Relaxed crystal structures

BaSr2Nb2O8 (R-3m), relaxed in HSE06:
{"group": "R-3m", "cell": {"a": 5.991, "c": 20.323}, "sites": [["Ba", "3a", 0, 0, 0], ["Sr", "6c", 0, 0, 0.196], ["Nb", "6c", 0, 0, 0.4066], ["O", "6c", 0, 0, 0.3165], ["O", "18h", 0.1662, 0.8338, 0.1037]]}

Sr2Ca(PO4)2 (R-3m), relaxed in HSE06:
{"group": "R-3m", "cell": {"a": 5.366, "c": 19.527}, "sites": [["Sr", "6c", 0, 0, 0.2054], ["Ca", "3a", 0, 0, 0], ["P", "6c", 0, 0, 0.4036], ["O", "6c", 0, 0, 0.326], ["O", "18h", 0.1569, 0.8431, 0.5699]]}

Sr3P2O2S6 (P-3m1), relaxed in HSE06:
{"group": "P-3m1", "cell": {"a": 6.787, "c": 7.416}, "sites": [["Sr", "1a", 0, 0, 0], ["Sr", "2d", "1/3", "2/3", 0.3469], ["P", "2d", "1/3", "2/3", 0.8223], ["O", "2d", "1/3", "2/3", 0.0256], ["S", "6i", 0.175, 0.825, 0.7083]]}

Sr3P2O2S6 (C2/m), relaxed in HSE06:
{"group": "C2/m", "cell": {"a": 9.915, "b": 6.792, "c": 8.609, "beta": 104.39}, "sites": [["Sr", "2a", 0, 0, 0], ["Sr", "4i", 0.7851, 0, 0.3905], ["P", "4i", 0.3948, 0, 0.2503], ["O", "4i", 0.2947, 0, 0.3588], ["S", "4i", 0.3036, 0, 1.0154], ["S", "8j", 0.521, 0.2472, 0.2977]]}

Sr3P2O2S6 (P-3), relaxed in HSE06:
{"group": "P-3", "cell": {"a": 6.829, "c": 7.382}, "sites": [["Sr", "1a", 0, 0, 0], ["Sr", "2d", "1/3", "2/3", 0.3479], ["P", "2d", "1/3", "2/3", 0.8215], ["O", "2d", "1/3", "2/3", 0.0253], ["S", "6g", 0.1305, 0.7762, 0.7088]]}
